Relaxed point defects in La2CdNiO6 (P21/c)

Each is one defect in a periodic cell, named by the atoms that it adds and removes. Nearby atoms may have rearranged, and its site needn't be the most stable one. Unless it was free, the lattice is the bulk crystal's, which may come from another functional.

One interstitial Ni atom (Cd8La16Ni9O48, charge +4), loosely relaxed in r2SCAN:
81
Lattice="-11.1789 0 -0.0473 -5.5341 5.7174 7.9233 5.5341 5.7174 -7.9233" pbc="T T T"
La 2.742 5.331 -6.002
La -2.871 5.359 -5.993
O -6.195 6.035 -5.768
O -0.472 5.742 -5.746
O -4.619 4.178 -4.606
O -4.046 6.83 -4.481
O 0.946 4.026 -4.351
O 1.634 6.593 -4.181
Cd -2.838 2.923 -3.978
Ni -5.56 5.716 -4.036
Ni 0.021 5.563 -3.907
Cd -8.284 8.509 -3.926
O -7.072 4.627 -3.619
O -1.51 4.578 -3.587
O -0.928 7.203 -3.515
O -6.502 7.243 -3.427
La -5.553 2.953 -2.362
O -4.854 5.317 -2.346
O 0.498 5.355 -2.12
La -0.1 2.956 -2.03
La -8.37 6.033 -2.038
La -2.571 6.011 -1.988
La -5.581 9.006 -1.979
O -3.227 8.436 -1.852
O -8.931 8.489 -1.85
La -0.118 8.93 -1.892
O -8.841 2.603 -1.846
O -3.276 2.596 -1.799
Cd -5.451 6.033 -0.458
O -7.363 10.186 -0.453
O -6.864 7.602 -0.431
O -1.372 1.763 -0.312
O -1.892 4.386 -0.337
O -1.242 7.465 -0.328
O -1.707 10.127 -0.346
O -6.607 2.355 -0.236
O -7.708 4.594 -0.236
Ni -8.461 2.856 -0.068
Ni -8.399 8.6 -0.065
Cd -11.113 0.112 0.048
Cd -5.677 0.152 -0.024
Ni -2.872 2.805 0.023
Cd -11.138 5.574 -0.031
Ni -2.773 8.577 -0.026
O -9.088 1.156 0.231
O -10.127 3.571 0.207
O -9.921 9.679 0.245
O -4.294 9.683 0.247
O -9.429 7.032 0.319
O -4.482 3.937 0.437
O -3.78 7.06 0.397
O -3.841 1.26 0.481
Ni -6.287 3.96 0.698
O -7.687 3.261 1.731
O -7.899 8.633 1.749
O -6.023 5.519 1.835
La -11.163 8.281 1.794
O -2.331 8.689 1.799
O -2.46 2.998 1.861
La -5.506 8.308 1.89
La -2.86 5.467 1.979
La -11.227 2.714 2.098
La -8.424 5.749 2.134
O -11.642 5.786 2.099
La -5.208 2.283 2.409
O -4.173 6.788 3.516
O -9.985 4.291 3.55
O -9.848 7.03 3.611
O -4.445 4.156 3.783
Cd -8.3 2.824 3.874
Ni -5.605 5.643 3.902
Ni -11.18 5.741 3.914
O -6.765 7.108 3.992
Cd -2.801 8.569 3.965
O -12.553 4.534 4.257
O -7.058 4.562 4.331
O -12.393 7.115 4.286
O -5.268 5.816 5.736
O -10.689 5.733 5.752
La -14.017 5.821 5.787
La -8.282 5.912 5.979

One interstitial Ni atom (Cd8La16Ni9O48, charge +3, atomic moments summing to 1 μB), loosely relaxed in r2SCAN:
81
Lattice="-11.1789 0 -0.0473 -5.5341 5.7174 7.9233 5.5341 5.7174 -7.9233" pbc="T T T"
La 2.727 5.339 -6.005
La -2.874 5.368 -5.993
O -6.204 6.021 -5.769
O -0.486 5.756 -5.748
O -4.624 4.169 -4.603
O -4.067 6.816 -4.482
O 0.947 4.037 -4.37
O 1.619 6.607 -4.196
Cd -2.838 2.913 -3.989
Cd 2.737 2.858 -3.957
Ni -5.563 5.712 -4.038
Cd -2.772 8.525 -4.041
Ni 0.016 5.569 -3.913
Cd -8.285 8.505 -3.928
O -7.077 4.629 -3.614
O -1.516 4.577 -3.59
O -0.932 7.203 -3.507
O -6.497 7.248 -3.43
O -4.849 5.328 -2.35
La -5.556 2.973 -2.343
O 0.494 5.359 -2.125
La -0.092 2.959 -2.02
La -8.373 6.028 -2.042
La -2.568 6 -1.977
La -5.585 9.009 -1.971
O -8.855 2.601 -1.854
La -0.122 8.932 -1.893
O -3.284 2.601 -1.802
O -3.232 8.431 -1.843
O -8.941 8.489 -1.846
Cd -5.459 6.03 -0.461
O -7.367 10.193 -0.459
O -6.86 7.611 -0.429
O -1.716 10.128 -0.354
O -1.375 1.743 -0.336
O -1.864 4.374 -0.349
O -7.729 4.617 -0.272
O -1.24 7.466 -0.327
O -6.602 2.363 -0.237
Ni -8.45 2.875 -0.058
Ni -8.4 8.605 -0.062
Cd -11.114 0.109 0.048
Cd -5.681 0.158 -0.025
Ni -2.865 2.806 0.027
Cd -11.128 5.578 -0.028
Ni -2.776 8.575 -0.024
O -9.09 1.153 0.233
O -10.132 3.576 0.212
O -9.431 7.042 0.338
O -9.926 9.677 0.252
O -4.301 9.679 0.257
O -4.428 3.968 0.436
O -3.779 7.056 0.398
O -3.848 1.271 0.489
Ni -6.259 3.966 0.703
O -7.768 3.207 1.737
O -7.885 8.655 1.745
O -6.018 5.534 1.849
La -11.157 8.271 1.802
O -2.324 8.692 1.8
O -2.42 2.987 1.859
La -5.505 8.293 1.895
La -2.867 5.449 1.972
La -11.201 2.701 2.099
La -8.424 5.683 2.106
O -11.648 5.781 2.105
La -5.237 2.297 2.395
O -4.156 6.784 3.52
O -9.998 4.285 3.567
O -9.827 7.003 3.598
O -4.444 4.151 3.775
Ni -5.6 5.644 3.899
Ni -11.178 5.739 3.921
O -6.746 7.121 4.013
O -12.562 4.543 4.273
O -7.053 4.561 4.316
O -12.372 7.131 4.292
O -5.26 5.803 5.738
O -10.676 5.733 5.757
La -14.021 5.843 5.795
La -8.267 5.92 5.961

O in place of one La atom (Cd8La15Ni8O49, charge -1), loosely relaxed in r2SCAN:
80
Lattice="-11.1789 0 -0.0473 -5.5341 5.7174 7.9233 5.5341 5.7174 -7.9233" pbc="T T T"
La -2.988 5.577 -6.075
La 2.744 5.494 -5.962
O -6.026 5.837 -5.882
O -0.664 5.835 -5.772
O 1.331 6.952 -4.701
O 1.086 4.309 -4.452
O -4.423 4.264 -4.414
O -4.073 6.834 -4.379
Ni -5.563 5.739 -4.053
Cd -2.707 2.939 -3.967
Cd 2.764 2.933 -3.97
Ni 0.035 5.826 -4.049
Cd 2.732 8.429 -3.943
Cd -2.857 8.604 -3.926
O -6.934 4.504 -3.815
O -6.543 7.346 -3.806
O -1.075 7.286 -3.563
O -1.271 4.652 -3.345
O -5.104 5.657 -2.218
O 0.798 6.051 -2.186
La -5.8 3.273 -1.997
La -2.772 5.937 -1.958
O -9.024 6.468 -2.041
La -5.754 8.705 -2.04
La -0.203 8.876 -2.011
O -8.817 2.709 -1.864
O -3.366 2.823 -1.853
La 0.018 3.138 -1.892
O -8.973 7.944 -1.771
O -3.394 8.352 -1.794
O -7.486 10.029 -0.631
O -1.821 10.113 -0.519
O -6.91 1.675 -0.372
O -1.31 1.782 -0.44
O -1.664 4.43 -0.397
O -1.317 7.457 -0.431
O -7.205 4.235 -0.188
Ni -2.795 2.887 -0.055
Cd -5.679 5.783 -0.074
O -6.755 7.644 -0.124
Ni -8.385 2.81 -0.024
Cd -11.049 5.81 -0.013
Ni -2.814 8.564 -0.012
Cd -5.641 11.333 -0.028
Ni -8.397 8.514 0.074
O -9.516 1.313 0.249
O -9.967 9.56 0.243
O -3.855 1.327 0.287
O -9.893 3.932 0.277
O -4.258 4.029 0.311
O -4.28 9.673 0.409
O -3.829 7.036 0.451
O -9.401 7.107 0.749
La -5.571 2.65 1.81
O -7.988 2.825 1.81
O -2.295 2.965 1.758
O -2.244 8.765 1.767
O -7.832 8.952 1.788
La -11.122 2.591 1.921
La -8.416 5.373 1.939
La -2.82 5.396 1.975
La -5.47 8.303 1.99
O -11.668 5.937 2.138
La -11.085 8.372 2.086
O -6.069 5.869 2.163
O -10.122 4.186 3.442
O -4.546 4.14 3.53
O -4 6.785 3.602
O -9.59 6.779 3.679
Ni -11.145 5.692 3.929
Ni -5.534 5.713 3.955
O -12.707 4.581 4.201
O -7.09 4.673 4.317
O -12.15 7.252 4.377
O -6.505 7.308 4.401
O -10.671 5.401 5.732
O -4.972 5.504 5.731
La -13.811 6.025 5.825
La -8.379 6.082 5.897
Cd -5.582 5.677 7.84

O in place of one La atom (Cd8La15Ni8O49, charge -3), loosely relaxed in r2SCAN:
80
Lattice="-11.1789 0 -0.0473 -5.5341 5.7174 7.9233 5.5341 5.7174 -7.9233" pbc="T T T"
Cd 5.482 5.703 -7.865
La -2.89 5.449 -6
La 2.593 5.492 -5.88
O -6.157 5.931 -5.75
O -0.609 5.936 -5.841
O 1.213 6.928 -4.5
O -4.671 4.112 -4.394
O 0.829 4.145 -4.415
O -3.932 6.716 -4.353
Cd -2.86 2.864 -3.972
Ni -5.48 5.761 -3.975
Ni -0.17 5.755 -4.024
Cd 2.705 2.916 -3.906
Cd -2.896 8.604 -3.943
O -1.684 4.69 -3.719
O -6.212 7.459 -3.664
Cd -8.302 7.987 -3.709
O -6.969 4.691 -3.599
O -1.129 7.326 -3.584
O -8.153 5.498 -3.488
O -4.926 5.516 -2.193
O 0.125 5.578 -2.197
La -0.036 3.213 -1.988
La -0.023 8.834 -2.006
La -5.694 3.139 -1.924
La -2.625 5.989 -1.928
La -5.681 8.899 -1.935
O -8.937 2.578 -1.841
O -3.302 2.737 -1.791
O -3.338 8.378 -1.762
O -8.897 8.758 -1.789
O -1.801 10.124 -0.451
O -6.928 1.7 -0.412
O -1.276 1.8 -0.378
O -7.247 4.263 -0.372
O -7.375 10.211 -0.367
O -1.711 4.391 -0.29
O -1.245 7.546 -0.315
O -6.765 7.676 -0.243
Cd -11.024 5.782 -0.099
Cd -5.666 5.785 -0.148
Cd -5.564 0.02 -0.034
Ni -8.394 2.814 -0.035
Ni -2.786 2.852 0.029
Ni -8.371 8.644 0.017
Ni -2.798 8.581 0.034
O -9.887 3.93 0.304
O -9.482 1.311 0.396
O -3.817 1.31 0.368
O -4.286 3.955 0.372
O -4.325 9.644 0.376
O -9.908 9.684 0.398
O -3.785 7.006 0.481
O -9.415 7.14 0.501
O -7.929 2.973 1.783
O -7.842 8.758 1.814
La -11.136 2.621 1.945
O -2.337 2.895 1.888
La -8.416 5.434 1.854
O -2.284 8.816 1.857
La -5.556 2.676 1.972
La -5.513 8.229 1.97
La -11.124 8.275 1.961
La -2.85 5.293 2.062
O -6.042 5.769 2.121
O -11.684 5.853 2.107
O -10.091 4.229 3.437
O -9.625 6.788 3.534
O -4.524 4.139 3.642
O -4.031 6.745 3.629
Ni -11.142 5.72 3.913
Ni -5.564 5.689 3.96
O -12.638 4.599 4.272
O -7.095 4.637 4.285
O -6.575 7.286 4.342
O -12.182 7.281 4.352
O -10.569 5.564 5.719
O -5.132 5.56 5.789
La -13.933 5.876 5.86
La -8.213 6.038 5.922

O in place of one La atom (Cd8La15Ni8O49, charge -2, atomic moments summing to 0.9 μB), loosely relaxed in r2SCAN:
80
Lattice="-11.1789 0 -0.0473 -5.5341 5.7174 7.9233 5.5341 5.7174 -7.9233" pbc="T T T"
Cd 5.477 5.685 -7.855
La -2.804 5.506 -6.031
La 2.551 5.483 -5.975
O -0.481 5.905 -5.865
O -6.27 5.882 -5.739
O 0.96 4.171 -4.383
O -4.025 6.689 -4.407
O 1.356 6.859 -4.446
O -4.84 4.075 -4.293
Cd -8.43 2.853 -3.974
Cd -2.897 2.895 -4.009
Ni -0.098 5.744 -4.026
Ni -5.582 5.789 -3.965
Cd -2.9 8.567 -3.967
O -1.64 4.684 -3.757
Cd -8.356 8.299 -3.813
O -6.33 7.466 -3.707
O -1.095 7.309 -3.65
O -7.242 4.894 -3.496
O -7.931 5.439 -2.491
O -4.987 5.571 -2.203
O 0.131 5.57 -2.197
La -0.031 3.201 -1.994
La -0.056 8.818 -2.013
O -8.932 2.565 -1.851
La -5.644 3.114 -1.928
La -2.63 5.958 -1.947
La -5.679 8.84 -1.945
O -3.274 2.768 -1.827
O -3.32 8.345 -1.785
O -8.941 8.743 -1.766
O -1.802 10.115 -0.468
O -6.923 1.687 -0.415
O -1.272 1.802 -0.379
O -7.248 4.238 -0.386
O -7.377 10.212 -0.39
O -1.706 4.404 -0.309
O -1.256 7.518 -0.326
O -6.762 7.699 -0.214
Cd -10.992 5.783 -0.107
Cd -5.695 5.797 -0.149
Ni -8.393 2.793 -0.045
Ni -2.784 2.871 -0.003
Ni -2.796 8.572 0.015
Ni -8.37 8.656 0.026
O -3.833 1.331 0.319
O -9.885 3.909 0.305
O -4.298 3.969 0.319
O -9.487 1.296 0.385
O -4.308 9.647 0.367
O -9.889 9.711 0.435
O -3.802 7.017 0.458
O -9.397 7.148 0.539
O -7.891 2.926 1.769
O -7.823 8.822 1.815
O -2.276 8.807 1.848
La -11.158 2.602 1.917
O -2.359 2.931 1.85
La -8.417 5.404 1.872
La -11.109 8.272 1.948
La -5.509 2.644 1.965
La -2.85 5.347 1.991
La -5.507 8.256 1.98
O -6.043 5.789 2.102
O -11.681 5.852 2.097
O -10.1 4.197 3.406
O -9.608 6.768 3.538
O -4.507 4.138 3.613
O -4.039 6.745 3.612
Ni -11.132 5.7 3.902
Ni -5.572 5.688 3.939
O -7.098 4.619 4.248
O -12.649 4.602 4.261
O -6.58 7.287 4.313
O -12.158 7.269 4.367
O -10.537 5.511 5.687
O -5.159 5.555 5.775
La -13.957 5.868 5.867
La -8.192 6.035 5.875
Cd -11.092 5.722 7.821

O in place of one Cd atom (Cd7La16Ni8O49, charge -2), loosely relaxed in r2SCAN:
80
Lattice="-11.1789 0 -0.0473 -5.5341 5.7174 7.9233 5.5341 5.7174 -7.9233" pbc="T T T"
La -3.007 5.377 -6.092
La 2.928 5.44 -6.062
O -0.588 5.772 -5.789
O -5.908 5.669 -5.749
O 1.026 4.095 -4.353
O 1.55 6.71 -4.417
O -4.56 4.091 -4.338
O -4.015 6.719 -4.335
Ni -5.545 5.651 -3.967
Ni 0.013 5.678 -3.991
Cd -2.819 2.826 -3.939
Cd -2.85 8.596 -3.945
O -7.089 4.623 -3.622
O -1.472 4.587 -3.573
O -6.596 7.224 -3.649
O -0.974 7.285 -3.57
O 0.55 5.523 -2.175
La 0.179 3.12 -2.147
O -5.065 5.54 -2.128
La -2.73 5.975 -2.057
La -5.689 8.864 -2.081
La -5.71 3.14 -1.969
La -8.302 6.009 -2.036
O -8.712 2.691 -1.884
O -8.867 8.441 -1.894
La -0.065 8.983 -1.876
O -3.397 2.775 -1.781
O -3.389 8.316 -1.798
O -1.283 2.16 -0.463
O -7.38 4.453 -0.419
O -6.846 7.511 -0.442
O -1.293 7.451 -0.414
O -1.794 9.985 -0.449
O -7.346 10.131 -0.435
O -6.771 1.819 -0.266
O -1.97 4.561 -0.32
Ni -8.376 8.558 -0.076
Ni -8.331 2.848 -0.032
Ni -2.882 2.956 0.018
Cd -5.572 5.73 0.007
Cd -0.041 5.654 0.018
Ni -2.808 8.523 -0.016
O -1.069 0.876 0.143
O -9.925 3.865 0.226
O -9.87 9.626 0.218
O -9.309 1.293 0.276
O -9.404 6.991 0.299
O -3.764 1.31 0.395
O -4.283 9.64 0.372
O -4.416 3.883 0.468
O -3.851 7.036 0.544
La -11.026 2.32 1.79
O -7.907 3.013 1.793
O -2.222 3.009 1.793
O -7.924 8.685 1.757
O -2.191 8.74 1.761
La -8.448 5.423 1.932
La -11.025 8.347 1.876
La -5.542 8.336 1.947
La -5.556 2.483 2.04
La -2.877 5.433 2.006
O -6.13 5.929 2.15
O -11.745 5.97 2.143
O -10.186 4.127 3.371
O -9.663 6.801 3.469
O -4.564 4.177 3.57
O -4.069 6.825 3.652
Cd -13.824 8.515 3.833
Cd -2.756 2.837 3.917
Ni -11.137 5.702 3.918
Ni -5.591 5.739 3.957
O -7.124 4.67 4.31
O -12.665 4.644 4.356
O -6.579 7.306 4.364
O -12.145 7.192 4.475
O -10.443 5.474 5.685
O -5.163 5.635 5.754
La -14.027 5.941 5.973
La -8.068 6.038 6.079
Cd -11.06 5.71 7.848

O in place of one Cd atom (Cd7La16Ni8O49, charge -4), relaxed in r2SCAN:
80
Lattice="-11.1789 0 -0.0473 -5.5341 5.7174 7.9233 5.5341 5.7174 -7.9233" pbc="T T T"
La -3.08 5.342 -6.121
La 2.838 5.42 -6.042
O -6.015 5.677 -5.771
O -0.671 5.88 -5.768
O -4.59 4.094 -4.386
O 0.983 4.158 -4.449
O -4.05 6.746 -4.399
O 1.522 6.741 -4.415
Ni -5.581 5.674 -3.973
Ni -0.02 5.707 -3.982
O -7.107 4.623 -3.609
O -1.507 4.623 -3.556
O -6.621 7.237 -3.624
O -0.969 7.315 -3.482
O 0.555 5.484 -2.185
O -4.979 5.523 -2.13
La -5.666 8.9 -2.09
La -0.026 3.107 -1.984
La -5.661 3.17 -1.993
La -8.311 6.03 -2.039
La -2.699 6.015 -2.008
O -8.861 2.697 -1.862
O -8.942 8.449 -1.868
O -3.325 2.759 -1.797
O -3.354 8.358 -1.818
La -0.103 9.145 -1.756
O -7.373 4.495 -0.528
O -6.788 7.535 -0.518
O -6.774 1.855 -0.357
O -1.306 1.912 -0.358
O -1.825 4.479 -0.379
O -1.913 10.081 -0.355
O -7.405 10.165 -0.445
O -1.26 7.539 -0.336
Ni -8.365 8.527 -0.064
O -11.162 0.018 -0.028
Ni -8.313 2.894 -0.043
Ni -2.811 2.908 0.01
Cd -11.178 5.714 -0.046
Cd -5.585 5.718 -0.025
Ni -2.857 8.542 -0.007
O -9.247 1.353 0.305
O -9.915 3.892 0.281
O -9.354 6.956 0.323
O -9.87 9.524 0.3
O -4.392 9.585 0.313
O -3.768 1.268 0.396
O -4.385 3.902 0.472
O -3.801 6.948 0.478
La -11.073 2.27 1.689
O -7.855 8.671 1.746
O -2.231 2.987 1.814
O -7.817 3.079 1.768
O -2.311 8.734 1.812
La -11.146 8.328 1.928
La -5.517 8.267 1.944
La -5.508 2.532 2.037
La -8.473 5.419 1.954
La -2.869 5.404 1.991
O -6.19 5.912 2.083
O -11.738 5.954 2.136
O -10.211 4.118 3.424
O -9.67 6.808 3.498
O -4.556 4.192 3.58
O -4.07 6.808 3.568
Cd -13.941 2.857 3.911
Cd -8.359 2.858 3.933
Ni -11.157 5.725 3.929
Ni -5.597 5.756 3.927
Cd -13.941 8.572 3.913
Cd -8.356 8.573 3.937
O -7.128 4.684 4.344
O -6.587 7.337 4.336
O -12.699 4.693 4.367
O -12.156 7.273 4.403
O -10.497 5.547 5.712
O -5.173 5.747 5.731
La -14.026 6.006 5.996
La -8.09 6.087 6.071
Cd -11.121 5.718 7.893

O in place of one Cd atom (Cd7La16Ni8O49, charge -1, atomic moments summing to 0.9 μB), loosely relaxed in r2SCAN:
80
Lattice="-11.1789 0 -0.0473 -5.5341 5.7174 7.9233 5.5341 5.7174 -7.9233" pbc="T T T"
La -3.038 5.398 -6.1
La 2.869 5.44 -6.007
O -5.911 5.699 -5.775
O -0.615 5.826 -5.771
O 1.016 4.12 -4.373
O 1.532 6.742 -4.41
O -4.576 4.113 -4.346
O -4.03 6.742 -4.327
Ni -5.561 5.675 -3.967
Ni 0.004 5.701 -3.988
Cd -2.81 2.863 -3.935
Cd -2.806 8.572 -3.932
O -7.103 4.636 -3.648
O -1.478 4.609 -3.572
O -6.591 7.245 -3.65
O -0.969 7.293 -3.546
O 0.568 5.527 -2.183
La 0.122 3.147 -2.124
O -5.074 5.534 -2.14
La -5.718 3.127 -1.989
La -8.284 6.008 -2.027
La -2.715 5.979 -2.039
La -5.724 8.857 -2.047
O -8.753 2.708 -1.881
O -8.845 8.432 -1.886
La -0.051 9.002 -1.871
O -3.38 2.687 -1.777
O -3.411 8.336 -1.8
O -1.832 10.024 -0.526
O -1.274 1.95 -0.431
O -1.852 4.437 -0.411
O -7.36 4.45 -0.422
O -6.841 7.497 -0.402
O -1.298 7.47 -0.414
O -7.355 10.124 -0.428
O -6.798 1.82 -0.284
Ni -8.377 8.555 -0.062
Ni -8.347 2.864 -0.033
Ni -2.847 2.894 0.016
Cd -5.554 5.71 0.001
Cd -0.03 5.681 -0.005
Ni -2.816 8.536 -0.026
Cd -5.556 11.432 -0.024
O -1.039 0.762 0.174
O -9.927 3.89 0.238
O -9.871 9.629 0.223
O -9.351 1.332 0.293
O -9.408 7.002 0.318
O -3.771 1.297 0.423
O -4.292 9.645 0.379
O -4.331 3.891 0.457
O -3.817 7.013 0.509
O -2.191 8.757 1.748
O -7.927 3.024 1.795
O -2.168 2.993 1.774
O -7.929 8.689 1.77
La -10.95 2.428 1.907
La -8.437 5.436 1.929
La -11.035 8.339 1.89
La -5.541 8.328 1.939
La -5.56 2.511 2.033
La -2.834 5.428 2.01
O -11.692 5.947 2.131
O -6.113 5.918 2.132
O -10.147 4.142 3.451
O -4.537 4.185 3.548
O -9.621 6.776 3.557
O -4.063 6.826 3.627
Cd -13.855 8.53 3.835
Cd -2.755 2.835 3.905
Ni -11.147 5.707 3.928
Ni -5.571 5.738 3.942
O -12.683 4.655 4.319
O -7.095 4.655 4.272
O -12.147 7.222 4.416
O -6.591 7.286 4.37
O -10.558 5.494 5.722
O -5.132 5.64 5.736
La -8.244 5.948 5.911
La -14.01 5.962 5.978

O in place of one Cd atom (Cd7La16Ni8O49, charge -3, atomic moments summing to 0.9 μB), loosely relaxed in r2SCAN:
80
Lattice="-11.1789 0 -0.0473 -5.5341 5.7174 7.9233 5.5341 5.7174 -7.9233" pbc="T T T"
La -3.029 5.355 -6.067
La 2.835 5.416 -6.03
O -6.033 5.706 -5.753
O -0.642 5.882 -5.769
O -4.589 4.107 -4.373
O 0.988 4.162 -4.443
O -4.054 6.748 -4.383
O 1.524 6.745 -4.403
Ni -5.585 5.679 -3.965
Ni -0.015 5.71 -3.979
O -7.109 4.623 -3.604
O -1.512 4.628 -3.568
O -6.624 7.239 -3.6
O -0.973 7.311 -3.489
O 0.543 5.489 -2.181
O -5.003 5.536 -2.134
La -5.665 8.894 -2.083
La -0.022 3.1 -2
La -5.662 3.168 -2.001
La -8.323 6.021 -2.036
La -2.711 6.008 -2.005
O -8.849 2.701 -1.856
O -8.941 8.458 -1.86
O -3.326 2.751 -1.801
O -3.358 8.356 -1.821
La -0.107 9.118 -1.793
O -7.362 4.483 -0.508
O -6.838 7.535 -0.487
O -1.285 1.898 -0.385
O -1.811 4.46 -0.386
O -1.93 10.088 -0.379
O -7.409 10.161 -0.437
O -6.766 1.855 -0.35
O -1.269 7.534 -0.341
Ni -8.377 8.548 -0.057
O -11.187 0.022 -0.03
Ni -8.309 2.888 -0.037
Ni -2.798 2.889 0.005
Cd -11.177 5.714 -0.046
Cd -5.586 5.717 -0.024
Ni -2.862 8.543 -0.013
O -9.234 1.34 0.328
O -9.906 3.894 0.287
O -9.367 6.977 0.331
O -9.887 9.549 0.322
O -4.4 9.582 0.308
O -3.761 1.275 0.39
O -4.336 3.899 0.44
O -3.815 6.956 0.462
La -11.068 2.298 1.729
O -2.23 2.981 1.807
O -7.817 3.079 1.772
O -7.853 8.682 1.751
O -2.319 8.726 1.806
La -11.141 8.34 1.941
La -5.512 2.541 2.032
La -8.464 5.427 1.951
La -2.863 5.415 1.985
La -5.515 8.264 1.952
O -11.727 5.95 2.131
O -6.169 5.896 2.089
O -10.205 4.121 3.428
O -9.664 6.803 3.509
O -4.552 4.19 3.559
O -4.067 6.808 3.564
Cd -13.942 2.856 3.911
Cd -8.36 2.858 3.935
Ni -11.159 5.722 3.926
Ni -5.592 5.751 3.918
Cd -13.94 8.572 3.913
Cd -8.357 8.573 3.937
O -7.124 4.682 4.329
O -6.586 7.325 4.322
O -12.698 4.688 4.353
O -12.161 7.267 4.398
O -10.521 5.545 5.711
O -5.156 5.719 5.711
La -14.022 6.009 5.982
La -8.135 6.078 6.024
Cd -11.118 5.718 7.892

O in place of one Ni atom (Cd8La16Ni7O49, charge -2), loosely relaxed in r2SCAN:
80
Lattice="-11.1789 0 -0.0473 -5.5341 5.7174 7.9233 5.5341 5.7174 -7.9233" pbc="T T T"
Cd -0.243 5.666 -7.859
La 2.774 5.491 -6.105
O -6.116 5.677 -6.017
La -3.086 5.406 -5.735
O -0.662 5.975 -5.739
O 1.047 4.251 -4.546
O -4.313 3.819 -4.389
O 1.518 6.804 -4.408
O -3.96 6.891 -4.154
Ni 0.015 5.73 -3.983
Cd 2.63 2.862 -3.895
O -1.48 4.644 -3.559
O -6.855 7.703 -3.65
O -6.92 4.364 -3.469
O -0.975 7.232 -3.453
O -6.01 5.516 -3.283
O 0.629 5.501 -2.195
La -8.238 6.12 -2.176
La -5.309 2.841 -2.141
O -5.205 5.29 -2.087
La -2.797 6.014 -2.051
La -5.623 8.892 -2.126
O -2.99 2.697 -1.88
La -0.209 3.187 -1.853
O -3.2 8.459 -1.852
La -0.189 8.816 -1.914
O -9.07 2.651 -1.805
O -9.109 8.316 -1.768
O -7.352 10.04 -0.729
O -6.826 1.938 -0.481
O -6.867 7.474 -0.549
O -7.7 4.587 -0.419
O -1.717 10.084 -0.393
O -1.758 4.463 -0.347
O -1.337 7.416 -0.315
O -1.274 1.755 -0.191
Cd -11.04 5.766 -0.095
Ni -8.356 8.595 -0.064
Ni -8.43 2.894 -0.023
Ni -2.77 2.866 -0.026
Ni -2.807 8.568 -0.044
O -4.338 3.933 0.148
Cd -5.788 5.601 0.12
O -3.864 1.295 0.231
O -4.273 9.738 0.2
O -3.903 7.006 0.274
O -9.255 1.261 0.447
O -9.811 9.691 0.39
O -10.042 3.788 0.455
O -9.393 7.158 0.581
O -7.583 8.905 1.614
O -7.741 3.125 1.71
La -5.429 2.544 1.842
O -2.437 3.002 1.806
La -5.347 8.318 1.837
O -2.414 8.72 1.826
La -2.705 5.488 1.874
La -8.645 5.375 1.951
La -11.169 8.467 2.007
O -11.517 5.971 2.083
La -11.227 2.324 2.159
O -6.332 6.069 2.23
O -4.624 4.275 3.228
O -4.096 6.796 3.444
O -10.195 4.15 3.609
Cd -8.059 8.374 3.724
Cd -8.238 2.87 3.847
O -9.556 6.708 3.793
Ni -5.569 5.721 3.922
Ni -11.179 5.765 3.913
Cd -3.004 3.093 4.054
O -12.798 4.847 4.104
O -12.18 7.358 4.227
O -7.042 4.622 4.398
O -6.505 7.158 4.629
O -4.845 5.389 5.652
O -10.804 5.667 5.772
La -13.765 6.089 5.903
La -8.346 5.916 5.958
Cd -16.568 5.764 7.728

O in place of one Ni atom (Cd8La16Ni7O49, charge -4), loosely relaxed in r2SCAN:
80
Lattice="-11.1789 0 -0.0473 -5.5341 5.7174 7.9233 5.5341 5.7174 -7.9233" pbc="T T T"
Cd -0.199 5.645 -7.806
O -5.859 5.508 -6.18
La 2.951 5.43 -5.95
La -3.167 5.359 -5.731
O -0.748 5.983 -5.706
O 0.907 4.2 -4.547
O 1.509 6.775 -4.445
O -4.353 3.857 -4.267
O -6.828 6.649 -4.293
O -3.958 6.936 -4.186
Ni -0.006 5.722 -3.969
Cd 2.521 2.79 -3.836
O -7.196 4.268 -3.786
O -6.872 7.91 -3.587
O -1.531 4.677 -3.5
O -0.909 7.253 -3.408
La -8.025 6.005 -2.301
La -5.567 3.322 -2.191
O 0.728 5.443 -2.225
La -3.01 5.966 -2.027
La -5.441 8.768 -1.953
La -0.233 3.226 -1.859
O -5.299 5.688 -1.936
O -3.141 2.708 -1.824
O -3.088 8.433 -1.847
La -0.222 8.8 -1.815
O -9.148 2.465 -1.723
O -9.111 8.198 -1.749
O -7.511 4.38 -0.652
O -7.316 9.978 -0.684
O -6.807 1.85 -0.482
O -6.872 7.461 -0.447
O -1.766 4.479 -0.347
O -1.726 10.112 -0.326
O -1.23 1.783 -0.183
Cd -10.996 5.808 -0.153
O -1.294 7.435 -0.16
Ni -8.392 2.852 -0.031
Ni -2.769 2.861 0.014
Ni -8.371 8.55 -0.04
Ni -2.787 8.559 -0.001
O -4.312 3.92 0.202
Cd -5.785 5.585 0.207
O -4.29 9.692 0.167
O -3.783 1.239 0.343
O -3.886 7.024 0.28
O -9.832 9.645 0.34
O -9.962 3.851 0.424
O -9.274 1.324 0.585
O -9.417 7.161 0.646
O -7.644 3.22 1.667
O -7.655 8.882 1.685
La -5.365 2.494 1.837
O -2.373 3.046 1.846
La -5.388 8.32 1.836
O -2.467 8.674 1.83
La -2.651 5.491 1.856
La -8.685 5.396 2.003
La -11.142 2.314 2.101
O -11.458 5.965 2.1
La -11.223 8.51 2.071
O -6.395 6.104 2.273
O -4.675 4.311 3.142
O -4.123 6.784 3.382
O -10.166 4.082 3.59
Cd -8.143 2.851 3.815
Cd -8.108 8.372 3.819
Ni -11.148 5.707 3.94
Ni -5.58 5.716 3.933
O -9.5 6.616 3.857
O -12.823 4.84 4.034
Cd -3.155 3.151 4.117
O -12.106 7.302 4.271
O -7.031 4.636 4.484
O -6.492 7.156 4.691
O -4.731 5.3 5.581
O -10.805 5.482 5.796
La -13.609 6.022 5.891
La -8.405 5.974 6.033
Cd -16.488 5.815 7.583
